Relaxed structures from a DFT study of a vacancy of O in free-standing monolayer SnO

They can include metastable forms and reference structures, such as a clean host or a free molecule. Learned potentials proposed many of the starting structures, and made any amorphous part.

A slab (O49Sn50, charge +1, net moment 1 μB), relaxed in rev-vdW-DF2:
99
Lattice="19.0771 0 0 0 19.0771 0 0 0 18" pbc="T T F"
Sn 5.828 1.866 7.727
Sn 1.81 1.976 7.665
Sn 9.689 1.8 7.777
Sn 13.384 1.854 7.772
Sn 5.793 5.57 7.76
Sn 1.84 5.711 7.83
Sn 9.602 5.685 7.765
Sn 13.295 5.841 7.813
Sn 5.731 9.482 7.839
Sn 9.418 9.617 7.832
Sn 9.414 13.471 7.845
Sn 13.501 17.04 7.847
Sn 9.578 17.128 7.782
Sn 5.598 17.312 7.797
Sn 17.127 1.98 7.853
Sn 17.12 5.873 7.898
Sn 2.048 9.455 7.878
Sn 17.205 9.539 7.9
Sn 13.27 9.654 7.867
Sn 17.283 13.225 7.912
Sn 1.985 13.297 7.894
Sn 13.401 13.33 7.888
Sn 5.595 13.474 7.856
Sn 1.718 17.247 7.9
Sn 17.275 17.102 7.965
O 3.747 1.932 8.658
O 7.572 17.247 8.846
O 7.769 1.814 8.904
O 9.678 3.72 8.913
O 13.341 3.846 8.869
O 3.794 5.516 8.89
O 7.723 5.575 8.939
O 5.769 7.426 8.932
O 9.49 7.636 8.905
O 5.676 11.482 8.899
O 11.389 13.418 8.942
O 11.559 17.053 8.916
O 17.242 0.113 9.04
O 1.574 0.313 8.999
O 11.57 1.799 9.033
O 15.238 1.925 8.996
O 1.698 3.703 8.969
O 5.798 3.67 9.014
O 17.085 3.905 9.009
O 11.438 5.764 9.046
O 15.178 5.846 9.037
O 13.241 7.766 9.03
O 0.127 9.474 9
O 15.219 9.593 8.993
O 11.29 9.672 9.018
O 2.074 11.344 9.046
O 9.353 11.587 9.005
O 7.441 13.541 9.042
O 1.863 15.296 8.969
O 5.52 15.5 9.006
O 3.567 17.432 9.006
O 9.657 18.967 9.006
O 13.469 18.965 8.953
O 5.679 0.092 9.068
O 19.041 5.769 9.108
O 1.998 7.537 9.07
O 3.95 9.406 9.139
O 7.548 9.523 9.108
O 0.137 13.215 9.105
O 15.37 13.26 9.052
O 17.319 15.143 9.066
O 13.489 15.184 9.121
O 9.474 15.335 9.102
O 15.437 17.111 9.133
O 17.157 7.707 9.172
O 17.268 11.349 9.164
O 13.301 11.5 9.15
O 3.804 13.421 9.199
O 19.066 17.198 9.352
Sn 3.716 0.202 10.115
Sn 3.819 3.695 10.066
Sn 7.759 3.706 10.127
Sn 11.5 3.787 10.148
Sn 7.643 7.524 10.149
Sn 7.688 19.054 10.141
Sn 15.274 0.007 10.212
Sn 15.145 3.877 10.161
Sn 18.97 3.851 10.203
Sn 3.915 7.457 10.191
Sn 11.341 7.704 10.181
Sn 15.163 7.735 10.241
Sn 7.503 11.531 10.192
Sn 11.319 11.546 10.206
Sn 11.455 15.253 10.201
Sn 3.715 15.403 10.23
Sn 7.512 15.425 10.18
Sn 11.552 18.956 10.162
Sn 18.989 0.068 10.335
Sn 0.057 7.656 10.278
Sn 0.139 11.328 10.266
Sn 3.905 11.403 10.257
Sn 15.278 11.414 10.275
Sn 0.074 15.139 10.309
Sn 15.377 15.155 10.276

A slab (O49Sn50), relaxed in rev-vdW-DF2:
99
Lattice="19.0771 0 0 0 19.0771 0 0 0 18" pbc="T T F"
Sn 9.727 1.742 7.729
Sn 5.781 1.839 7.712
Sn 13.487 1.861 7.783
Sn 1.7 2.069 7.772
Sn 5.873 5.573 7.756
Sn 1.922 5.687 7.8
Sn 9.599 5.686 7.766
Sn 13.216 5.883 7.799
Sn 17.026 5.904 7.828
Sn 5.755 9.5 7.832
Sn 9.384 9.69 7.814
Sn 13.221 9.701 7.841
Sn 5.547 13.494 7.849
Sn 9.394 13.504 7.817
Sn 13.553 16.997 7.826
Sn 9.6 17.107 7.769
Sn 5.558 17.314 7.787
Sn 17.174 2.074 7.892
Sn 2.053 9.379 7.882
Sn 17.237 9.491 7.895
Sn 17.35 13.189 7.918
Sn 1.95 13.293 7.906
Sn 13.42 13.304 7.859
Sn 17.258 17.093 7.914
Sn 1.702 17.291 7.879
O 3.749 1.95 8.723
O 7.79 1.747 8.824
O 9.698 3.662 8.843
O 13.307 3.873 8.825
O 9.472 7.688 8.84
O 7.567 17.233 8.802
O 17.139 0.054 8.933
O 3.962 5.554 8.887
O 19.02 5.763 8.856
O 5.871 7.475 8.896
O 15.205 9.603 8.914
O 5.651 11.507 8.897
O 11.384 13.422 8.877
O 1.838 15.318 8.939
O 11.605 17.019 8.892
O 13.531 18.93 8.908
O 1.621 0.286 8.999
O 11.616 1.756 8.981
O 5.871 3.639 8.964
O 16.92 4.068 9.001
O 7.778 5.565 8.998
O 15.032 5.955 9.001
O 13.132 7.853 9.001
O 0.154 9.372 9.02
O 11.225 9.758 9
O 2.064 11.292 9.009
O 9.317 11.665 8.999
O 15.417 13.205 9
O 7.407 13.579 9.001
O 17.345 15.111 9.039
O 5.488 15.499 9
O 3.565 17.421 8.999
O 9.694 18.924 8.994
O 5.666 0.071 9.061
O 15.226 1.966 9.148
O 1.849 3.843 9.065
O 11.384 5.779 9.087
O 2.056 7.456 9.092
O 3.968 9.38 9.111
O 7.562 9.597 9.124
O 13.507 15.112 9.104
O 9.478 15.337 9.102
O 15.428 17.018 9.114
O 17.113 7.682 9.178
O 17.323 11.289 9.16
O 13.294 11.512 9.162
O 0.163 13.194 9.176
O 3.755 13.419 9.199
O 19.035 17.233 9.273
Sn 3.692 0.206 10.119
Sn 7.795 3.634 10.084
Sn 3.887 3.724 10.085
Sn 11.496 3.749 10.107
Sn 18.91 3.81 10.11
Sn 7.679 7.562 10.141
Sn 11.608 18.934 10.119
Sn 7.692 19.037 10.095
Sn 18.914 0.208 10.225
Sn 15.084 3.96 10.175
Sn 3.987 7.431 10.175
Sn 0.049 7.502 10.219
Sn 11.283 7.763 10.16
Sn 15.102 7.771 10.204
Sn 3.881 11.386 10.232
Sn 15.297 11.387 10.235
Sn 7.481 11.589 10.184
Sn 11.291 11.6 10.186
Sn 15.409 15.109 10.245
Sn 11.484 15.23 10.169
Sn 3.673 15.429 10.213
Sn 7.492 15.441 10.152
Sn 15.299 19.06 10.2
Sn 0.167 11.26 10.273
Sn 0.07 15.204 10.288

A slab (O49Sn50, charge -1, net moment 1 μB), relaxed in r2SCAN+rVV10:
99
Lattice="18.7767 0 0 0 18.7767 0 0 0 18" pbc="T T F"
Sn 16.682 16.598 7.632
Sn 17.043 1.798 7.846
Sn 13.361 2.004 7.837
Sn 12.919 12.958 7.841
Sn 13.126 16.871 7.807
Sn 5.517 1.819 7.9
Sn 9.491 1.955 7.865
Sn 5.479 5.492 7.894
Sn 9.338 5.527 7.866
Sn 1.887 5.725 7.935
Sn 13.288 5.685 7.91
Sn 9.251 9.213 7.877
Sn 13.067 9.277 7.908
Sn 5.661 9.396 7.884
Sn 16.962 9.482 7.935
Sn 2.028 9.556 7.919
Sn 16.82 13.032 7.885
Sn 9.372 13.148 7.88
Sn 1.962 13.247 7.883
Sn 5.778 13.294 7.886
Sn 1.712 16.882 7.863
Sn 5.679 17.029 7.914
Sn 9.498 17.071 7.882
Sn 1.661 1.762 7.984
Sn 17.091 5.738 7.993
O 16.373 18.587 8.25
O 18.533 16.555 8.665
O 13.294 0.088 8.908
O 7.52 1.915 8.919
O 11.299 5.622 8.93
O 9.279 11.138 8.925
O 14.782 12.936 8.923
O 12.941 14.88 8.859
O 9.468 15.146 8.943
O 3.566 1.757 9.048
O 11.448 2.011 8.968
O 15.211 2.038 9.038
O 1.766 3.745 8.968
O 7.365 5.453 8.982
O 5.557 7.412 8.954
O 11.101 9.179 9.015
O 15.005 9.405 9.005
O 0.136 9.576 9.031
O 5.772 11.369 8.961
O 0.041 13.156 8.951
O 3.919 13.288 9.016
O 14.874 16.644 9.046
O 3.796 16.956 9.014
O 7.64 17.087 9.047
O 9.538 0.174 9.101
O 5.463 3.611 9.127
O 9.423 3.751 9.137
O 13.314 3.88 9.096
O 15.203 5.739 9.094
O 9.239 7.312 9.091
O 2.012 7.689 9.055
O 3.912 9.507 9.149
O 12.926 11.079 9.102
O 2.051 11.415 9.119
O 1.929 15.071 9.093
O 5.789 15.174 9.077
O 11.366 17.021 9.094
O 5.636 0.073 9.179
O 17.148 3.895 9.16
O 3.665 5.58 9.186
O 0.164 5.84 9.235
O 13.175 7.489 9.183
O 17.035 7.684 9.159
O 7.428 9.269 9.155
O 16.886 11.291 9.208
O 11.103 13.025 9.173
O 7.628 13.242 9.157
O 16.686 14.727 9.152
O 1.697 18.611 9.194
Sn 15.189 18.677 9.977
Sn 18.645 15.056 10.129
Sn 7.592 0.131 10.227
Sn 11.473 0.139 10.181
Sn 7.457 3.671 10.208
Sn 11.39 3.803 10.198
Sn 7.384 7.344 10.215
Sn 11.196 7.384 10.223
Sn 11.085 11.102 10.225
Sn 14.895 11.213 10.226
Sn 7.53 11.261 10.218
Sn 0.087 11.405 10.244
Sn 3.923 11.425 10.23
Sn 14.81 14.823 10.17
Sn 11.252 15.036 10.186
Sn 3.809 15.136 10.212
Sn 7.639 15.177 10.222
Sn 3.608 3.638 10.254
Sn 15.215 3.811 10.253
Sn 3.806 7.553 10.257
Sn 15.105 7.581 10.275
Sn 0.145 7.732 10.292
Sn 3.658 18.72 10.277
Sn 18.765 0.595 10.355
Sn 0.108 3.865 10.368

A slab (O49Sn50, charge -1, net moment 1 μB), relaxed in rev-vdW-DF2:
99
Lattice="19.0771 0 0 0 19.0771 0 0 0 18" pbc="T T F"
Sn 1.633 1.985 7.668
Sn 1.827 5.716 7.826
Sn 2.073 13.273 7.848
Sn 9.706 1.831 7.905
Sn 5.655 1.904 7.856
Sn 13.618 1.872 7.907
Sn 17.285 1.968 7.898
Sn 5.713 5.489 7.871
Sn 9.627 5.56 7.883
Sn 13.374 5.785 7.915
Sn 17.106 5.908 7.889
Sn 5.826 9.432 7.869
Sn 2.108 9.501 7.857
Sn 9.415 9.503 7.889
Sn 13.163 9.643 7.891
Sn 17.159 9.601 7.872
Sn 17.236 13.21 7.87
Sn 13.247 13.339 7.894
Sn 5.728 13.491 7.87
Sn 9.393 13.533 7.889
Sn 17.236 17.031 7.924
Sn 13.518 17.081 7.914
Sn 1.743 17.241 7.854
Sn 9.587 17.287 7.876
Sn 5.57 17.399 7.86
O 3.622 1.953 8.817
O 19.036 6.063 8.836
O 0.131 9.556 8.895
O 15.117 9.686 8.931
O 5.845 11.471 8.874
O 9.333 11.545 8.927
O 15.225 13.217 8.934
O 1.987 15.208 8.917
O 7.564 17.378 8.908
O 1.556 0.205 8.962
O 7.707 1.852 8.95
O 1.606 3.761 8.998
O 13.486 3.833 9.017
O 17.137 4.007 9.018
O 3.758 5.539 9.012
O 7.697 5.479 8.993
O 5.786 7.388 8.978
O 9.506 7.494 8.985
O 2.088 7.644 9.03
O 0.167 13.187 8.954
O 5.602 15.523 8.997
O 11.577 17.174 9.005
O 3.59 17.387 9.045
O 17.211 19.004 8.97
O 11.674 1.818 9.062
O 9.704 3.673 9.116
O 11.507 5.675 9.129
O 13.209 7.776 9.053
O 4.06 9.462 9.117
O 11.208 9.598 9.124
O 2.15 11.361 9.077
O 3.95 13.379 9.139
O 11.255 13.456 9.054
O 17.24 15.006 9.104
O 13.367 15.162 9.127
O 9.468 15.474 9.107
O 19.068 17.001 9.122
O 13.591 18.98 9.055
O 5.594 0.132 9.177
O 5.696 3.664 9.184
O 15.187 5.916 9.157
O 17.076 7.847 9.159
O 7.611 9.426 9.196
O 17.216 11.393 9.176
O 13.127 11.508 9.151
O 7.528 13.586 9.151
O 15.39 16.974 9.158
O 9.667 19.073 9.179
O 15.38 1.924 9.27
Sn 7.618 0.065 10.223
Sn 3.558 0.186 10.175
Sn 3.627 3.701 10.179
Sn 7.688 3.664 10.232
Sn 7.641 7.421 10.205
Sn 3.906 7.489 10.208
Sn 11.358 7.627 10.244
Sn 0.053 7.7 10.172
Sn 0.15 11.364 10.196
Sn 4.009 11.413 10.227
Sn 15.192 11.447 10.222
Sn 7.571 11.504 10.207
Sn 11.218 11.531 10.236
Sn 0.102 15.121 10.206
Sn 11.421 15.328 10.245
Sn 3.757 15.387 10.196
Sn 7.525 15.521 10.211
Sn 11.64 19.036 10.245
Sn 18.94 0.187 10.332
Sn 18.915 3.546 10.301
Sn 11.609 3.732 10.252
Sn 15.314 3.904 10.287
Sn 15.16 7.814 10.25
Sn 15.323 15.079 10.256
Sn 15.41 19.023 10.287

A slab (O49Sn50, charge -2), relaxed in r2SCAN+rVV10:
99
Lattice="18.7767 0 0 0 18.7767 0 0 0 18" pbc="T T F"
Sn 16.788 16.567 7.559
Sn 17.039 1.744 7.681
Sn 2.044 5.833 7.743
Sn 13.33 1.877 7.788
Sn 16.902 5.67 7.846
Sn 2.045 9.362 7.827
Sn 5.831 9.41 7.816
Sn 16.92 12.915 7.842
Sn 12.979 13.035 7.787
Sn 1.938 13.104 7.832
Sn 9.307 13.325 7.846
Sn 13.278 16.83 7.75
Sn 9.465 1.734 7.88
Sn 5.484 1.845 7.943
Sn 5.758 5.486 7.886
Sn 9.421 5.46 7.912
Sn 13.118 5.571 7.937
Sn 9.304 9.366 7.87
Sn 12.957 9.375 7.89
Sn 16.844 9.358 7.853
Sn 5.613 13.313 7.863
Sn 1.628 17.041 7.899
Sn 9.397 17.011 7.862
Sn 5.398 17.064 7.933
O 16.25 18.564 7.931
Sn 1.651 2.085 8.022
O 0.089 6.185 8.448
O 14.883 12.907 8.822
O 18.514 16.644 8.795
O 15.236 2.064 8.879
O 5.863 7.452 8.87
O 0.069 9.356 8.856
O 5.773 11.383 8.915
O 9.26 11.375 8.877
O 13.09 14.89 8.89
O 1.868 15.019 8.902
O 11.418 16.944 8.899
O 7.393 17.037 8.934
O 13.385 18.746 8.904
O 11.395 1.732 8.963
O 7.518 1.76 8.953
O 13.15 3.679 9.033
O 1.86 4.123 9.012
O 9.326 7.394 8.968
O 4.044 9.398 8.972
O 14.863 9.437 8.95
O 2.044 11.138 9.036
O 0.127 12.97 8.978
O 15.083 16.562 8.974
O 1.626 0.09 9.143
O 3.544 1.988 9.099
O 9.47 3.557 9.065
O 7.576 5.417 9.123
O 11.238 5.541 9.139
O 14.901 5.641 9.141
O 3.986 5.657 9.077
O 13.003 7.541 9.07
O 2.148 7.591 9.095
O 16.753 7.571 9.07
O 11.047 9.374 9.116
O 12.887 11.234 9.072
O 16.9 11.154 9.145
O 3.777 13.15 9.054
O 11.103 13.21 9.05
O 7.484 13.39 9.052
O 16.841 14.587 9.11
O 5.491 15.182 9.069
O 9.374 15.239 9.075
O 3.547 17.034 9.141
O 5.45 0.095 9.205
O 5.636 3.608 9.17
O 7.563 9.407 9.19
O 9.454 18.72 9.185
O 17.158 4.116 9.283
Sn 15.358 18.667 9.84
Sn 0.061 7.513 10.063
Sn 14.963 14.771 10.12
Sn 18.713 14.977 10.096
Sn 11.304 15.1 10.142
Sn 11.508 18.72 10.148
Sn 7.463 0.009 10.227
Sn 18.641 0.994 10.205
Sn 7.564 3.558 10.242
Sn 11.359 3.582 10.215
Sn 15.206 3.748 10.209
Sn 7.554 7.418 10.207
Sn 4.003 7.539 10.173
Sn 11.161 7.457 10.235
Sn 14.929 7.537 10.216
Sn 0.101 11.151 10.162
Sn 14.9 11.215 10.163
Sn 3.901 11.259 10.156
Sn 11.062 11.316 10.198
Sn 7.517 11.396 10.176
Sn 3.602 15.104 10.2
Sn 7.435 15.23 10.193
Sn 3.476 0.109 10.315
Sn 3.719 3.845 10.254
Sn 0.195 4.006 10.441

A slab (O49Sn50, charge -2), relaxed in rev-vdW-DF2:
99
Lattice="19.0771 0 0 0 19.0771 0 0 0 18" pbc="T T F"
Sn 17.087 16.827 7.561
Sn 17.313 1.767 7.67
Sn 2.061 5.942 7.717
Sn 13.549 1.873 7.771
Sn 17.156 5.779 7.82
Sn 2.082 9.499 7.814
Sn 5.955 9.543 7.795
Sn 17.1 9.522 7.842
Sn 17.204 13.113 7.841
Sn 1.995 13.288 7.828
Sn 13.186 13.273 7.783
Sn 9.432 13.569 7.84
Sn 13.511 17.084 7.75
Sn 9.623 1.737 7.872
Sn 5.561 1.893 7.936
Sn 9.597 5.529 7.902
Sn 5.881 5.564 7.869
Sn 13.31 5.653 7.918
Sn 9.461 9.53 7.859
Sn 13.143 9.558 7.877
Sn 5.692 13.525 7.857
Sn 1.658 17.319 7.9
Sn 9.528 17.289 7.857
Sn 5.447 17.36 7.932
O 16.523 18.852 7.903
Sn 1.661 2.159 8.021
O 0.068 6.328 8.388
O 0.063 9.508 8.84
O 15.126 13.123 8.812
O 18.834 16.9 8.823
O 7.637 1.784 8.936
O 15.481 2.084 8.868
O 9.498 7.509 8.942
O 5.999 7.553 8.859
O 4.136 9.517 8.943
O 15.075 9.613 8.939
O 5.883 11.546 8.891
O 9.395 11.587 8.86
O 13.312 15.137 8.921
O 1.923 15.237 8.881
O 11.595 17.208 8.873
O 7.473 17.33 8.923
O 13.618 19.013 8.918
O 11.591 1.72 8.955
O 13.356 3.715 9.003
O 1.872 4.238 9.023
O 4.066 5.753 9.037
O 13.188 7.681 9.038
O 2.101 11.28 9.048
O 0.157 13.148 8.973
O 11.261 13.46 9.039
O 15.362 16.809 8.979
O 1.643 0.129 9.122
O 3.583 2.068 9.091
O 9.647 3.584 9.06
O 7.734 5.484 9.12
O 15.103 5.737 9.136
O 2.181 7.707 9.1
O 16.989 7.704 9.057
O 11.211 9.554 9.13
O 13.073 11.452 9.073
O 3.853 13.332 9.078
O 7.576 13.625 9.061
O 17.141 14.794 9.131
O 5.546 15.441 9.057
O 9.493 15.509 9.094
O 5.504 0.125 9.213
O 5.74 3.673 9.182
O 11.428 5.616 9.157
O 7.708 9.553 9.198
O 17.167 11.333 9.159
O 3.575 17.324 9.175
O 9.595 19.007 9.204
O 17.416 4.196 9.26
Sn 15.625 18.955 9.836
Sn 0.048 7.634 10.046
Sn 15.228 14.999 10.139
Sn 19.043 15.191 10.108
Sn 7.562 0.018 10.23
Sn 18.938 1.019 10.214
Sn 7.703 3.602 10.245
Sn 11.556 3.611 10.216
Sn 15.437 3.809 10.196
Sn 7.707 7.527 10.204
Sn 4.085 7.647 10.16
Sn 11.342 7.583 10.233
Sn 15.139 7.668 10.205
Sn 0.112 11.313 10.169
Sn 3.989 11.404 10.159
Sn 15.129 11.408 10.166
Sn 11.223 11.532 10.2
Sn 7.637 11.58 10.175
Sn 3.654 15.344 10.213
Sn 11.473 15.359 10.152
Sn 7.52 15.496 10.2
Sn 11.695 18.995 10.154
Sn 3.505 0.148 10.326
Sn 3.781 3.939 10.254
Sn 0.173 4.074 10.439
